Relaxed surfaces of Ti2Ag (I4/mmm)

Miller indices refer to the conventional cell with roughly a = 2.9 Å, c = 11.8 Å. A slab's termination, or an adsorbate's site, needn't be the most stable one. Unless it was free, the lattice is the bulk crystal's, which may come from another functional.

A (001) slab (2 Ag and 4 Ti atoms), relaxed in RPBE with the first 3 atoms held:
6
Lattice="2.9732 0 0 0 2.9732 0 0 0 24.7628" pbc="T T F"
Ag 0 0 6.132
Ti 1.487 1.487 8.194
Ti 0 0 10.08
Ag 1.487 1.487 12.21
Ti 0 0 14.33
Ti 1.487 1.487 16.148

A (001) slab with H added as an adsorbate (10 Ag, 1 H and 20 Ti atoms), relaxed in RPBE with the first 15 atoms held:
31
Lattice="2.9732 5.9463 0 -5.9463 2.9732 0 0 0 24.7628" pbc="T T F"
Ag 0 0 6.132
Ag -2.973 2.973 6.132
Ag 0 2.973 6.132
Ag -2.973 5.946 6.132
Ag 0 5.946 6.132
Ti -1.487 1.487 8.194
Ti -4.46 4.46 8.194
Ti -1.487 4.46 8.194
Ti 1.487 4.46 8.194
Ti -1.487 7.433 8.194
Ti 0 0 10.08
Ti -2.973 2.973 10.08
Ti 0 2.973 10.08
Ti -2.973 5.946 10.08
Ti 0 5.946 10.08
Ag -1.488 1.489 12.207
Ag -4.457 4.456 12.207
Ag -1.489 4.458 12.2
Ag 1.487 4.459 12.207
Ag -1.483 7.433 12.2
Ti -5.932 2.967 14.306
Ti -0.013 2.977 14.306
Ti -2.969 5.928 14.317
Ti -0.002 5.961 14.319
Ti -2.972 2.971 14.358
Ti -1.49 4.459 16.131
Ti 1.487 4.458 16.1
Ti -1.482 7.431 16.131
Ti -1.388 1.465 16.211
Ti -4.557 4.479 16.211
H 0 1.51 17.565

A (001) slab with H added as an adsorbate (10 Ag, 1 H and 20 Ti atoms), relaxed in RPBE with the first 15 atoms held:
31
Lattice="2.9732 5.9463 0 -5.9463 2.9732 0 0 0 24.7628" pbc="T T F"
Ag 0 0 6.132
Ag -2.973 2.973 6.132
Ag 0 2.973 6.132
Ag -2.973 5.946 6.132
Ag 0 5.946 6.132
Ti -1.487 1.487 8.194
Ti -4.46 4.46 8.194
Ti -1.487 4.46 8.194
Ti 1.487 4.46 8.194
Ti -1.487 7.433 8.194
Ti 0 0 10.08
Ti -2.973 2.973 10.08
Ti 0 2.973 10.08
Ti -2.973 5.946 10.08
Ti 0 5.946 10.08
Ag -1.485 1.484 12.205
Ag -4.462 4.458 12.205
Ag -1.487 4.46 12.2
Ag 1.489 4.462 12.205
Ag -1.489 7.436 12.205
Ti 0 0 14.322
Ti -2.964 2.971 14.316
Ti 0.002 2.982 14.316
Ti -2.975 5.938 14.316
Ti -0.009 5.948 14.316
Ti -1.501 1.502 16.141
Ti 1.471 4.446 16.141
Ti -4.444 4.474 16.141
Ti -1.487 4.46 16.142
Ti -1.472 7.417 16.141
H 0 0 16.361

A (001) slab with S added as an adsorbate (10 Ag, 1 S and 20 Ti atoms), relaxed in RPBE with the first 15 atoms held:
31
Lattice="2.9732 5.9463 0 -5.9463 2.9732 0 0 0 24.7628" pbc="T T F"
Ag 0 0 6.132
Ag -2.973 2.973 6.132
Ag 0 2.973 6.132
Ag -2.973 5.946 6.132
Ag 0 5.946 6.132
Ti -1.487 1.487 8.194
Ti -4.46 4.46 8.194
Ti -1.487 4.46 8.194
Ti 1.487 4.46 8.194
Ti -1.487 7.433 8.194
Ti 0 0 10.08
Ti -2.973 2.973 10.08
Ti 0 2.973 10.08
Ti -2.973 5.946 10.08
Ti 0 5.946 10.08
Ag -1.48 1.473 12.199
Ag -4.474 4.453 12.199
Ag -1.487 4.46 12.218
Ag 1.5 4.467 12.199
Ag -1.493 7.447 12.199
Ti -0.001 2.928 14.285
Ti -3.018 2.974 14.285
Ti 0.045 5.945 14.285
Ti -2.972 5.991 14.285
Ti 0 0 14.437
Ti -1.487 4.46 16.031
Ti -1.544 1.581 16.182
Ti 1.392 4.402 16.182
Ti -4.365 4.518 16.182
Ti -1.429 7.339 16.182
S 0 0 17.225
